Relaxed structures: F-43m AlAs(110) on Fm-3m Li2S(110)

2 cells of AlAs(110) on 2 of Li2S(110), with [1-12] along [1-1-2]; the film is strained by −0.1% and −0.1% in the plane and +0.2% along its normal. The learned potential PET-MAD placed the film on the substrate, for up to three pairs of terminations. DFT then relaxed up to 6 Å on each side of the interface, with the rest of the substrate held and the rest of the film rigid, and the same atoms of each slab alone.

The interface (18 Al, 18 As, 36 Li and 18 S atoms), relaxed in r2SCAN+rVV10:
90
Lattice="4.0021 5.6598 0 -4.0021 5.6598 0 0 0 48" pbc="T T F"
S -3.998 5.66 6.895
S 0.004 5.66 6.895
Li -1.998 4.395 6.96
Li 2.004 4.395 6.96
Li -1.999 6.924 6.965
Li 2.003 6.924 6.965
S -2 2.831 8.825
S -2 8.49 8.825
Li 0 1.399 8.867
Li 0 4.262 8.868
Li 0 7.059 8.867
Li 0 9.922 8.868
Li -1.999 4.248 10.855
Li 2.003 4.248 10.855
S -4.001 5.66 10.873
S 0.001 5.66 10.873
Li -2.001 7.073 10.856
Li 2.001 7.073 10.856
Li 0 1.415 12.847
S -2.001 2.83 12.847
S 2.001 2.83 12.847
Li 0 4.245 12.847
Li 0 7.075 12.847
Li 0 9.905 12.847
S 0 0 14.848
Li -2.001 4.245 14.848
Li 2.001 4.245 14.848
S 0 5.66 14.848
Li -2.001 7.075 14.848
Li 2.001 7.075 14.848
Li 0 1.415 16.849
S -2.001 2.83 16.849
S 2.001 2.83 16.849
Li 0 4.245 16.849
Li 0 7.075 16.849
Li 0 9.905 16.849
S -0.001 0.001 18.847
Li -2.002 4.245 18.839
Li 2 4.245 18.839
S 0 5.66 18.847
Li -2.002 7.072 18.843
Li 2 7.072 18.843
Li -0.001 4.219 20.818
S -2.002 8.482 20.815
S 2 8.482 20.815
Li -0.001 9.879 20.818
Li -0.001 1.436 20.852
Li -0.001 7.096 20.852
Li -2.002 4.332 22.68
Li 2 4.332 22.68
S -0.001 0.025 22.839
S -0.001 5.685 22.839
Li -2.002 7.17 23.018
Li 2 7.17 23.018
As -2.002 3.226 24.884
As 2 3.226 24.884
Al -0.001 4.62 24.969
Al -0.001 10.28 24.968
As -0.001 0.491 26.874
As -0.002 6.151 26.874
Al -2.003 7.56 26.908
Al 2 7.56 26.908
As -2.002 3.314 28.902
As 2 3.314 28.902
Al -0.002 4.731 28.887
Al -0.001 10.39 28.887
As -0.002 0.479 30.897
As -0.002 6.139 30.897
Al -2.002 7.556 30.897
Al 2 7.556 30.897
As -2.002 3.309 32.904
As 2 3.309 32.904
Al -0.001 4.726 32.904
Al -0.001 10.386 32.904
As -0.002 0.479 34.911
As -0.002 6.139 34.911
Al -2.002 7.556 34.911
Al 2 7.556 34.911
As -2.002 3.281 36.935
As 2 3.281 36.935
Al 0 4.711 36.895
Al 0 10.37 36.895
As -0.002 0.487 38.899
As -0.002 6.147 38.899
Al -2.002 7.571 39.014
Al 2 7.571 39.014
Al -0.005 4.296 40.458
Al -0.005 9.956 40.458
As -2.006 3.137 41.138
As 1.996 3.137 41.138

The strained slab of F-43m AlAs(110) alone (18 Al and 18 As atoms), relaxed in r2SCAN+rVV10:
36
Lattice="4.0021 5.6598 0 -4.0021 5.6598 0 0 0 30.24" pbc="T T F"
As -2.007 3.133 6.888
As 1.995 3.133 6.888
Al -0.005 4.293 7.568
Al -0.005 9.953 7.568
Al -2.003 7.569 9.013
Al 2 7.569 9.013
As -0.002 0.485 9.125
As -0.002 6.145 9.125
As -2.003 3.283 11.09
As 1.999 3.284 11.089
Al -0.001 4.712 11.128
Al -0.001 10.371 11.128
As -0.001 0.479 13.111
As -0.001 6.139 13.111
Al -2.002 7.556 13.111
Al 2 7.556 13.111
As -2.002 3.309 15.118
As 2 3.309 15.118
Al -0.001 4.726 15.118
Al -0.001 10.386 15.118
As -0.001 0.479 17.125
As -0.001 6.139 17.125
Al -2.002 7.556 17.125
Al 2 7.556 17.125
As -2.001 3.281 19.149
As 2.001 3.281 19.149
Al 0 4.711 19.109
Al 0.001 10.37 19.109
As -0.002 0.487 21.113
As -0.002 6.147 21.113
Al -2.001 7.57 21.227
Al 2.001 7.57 21.227
Al -0.004 4.296 22.671
Al -0.004 9.956 22.671
As -2.006 3.137 23.352
As 1.996 3.137 23.352
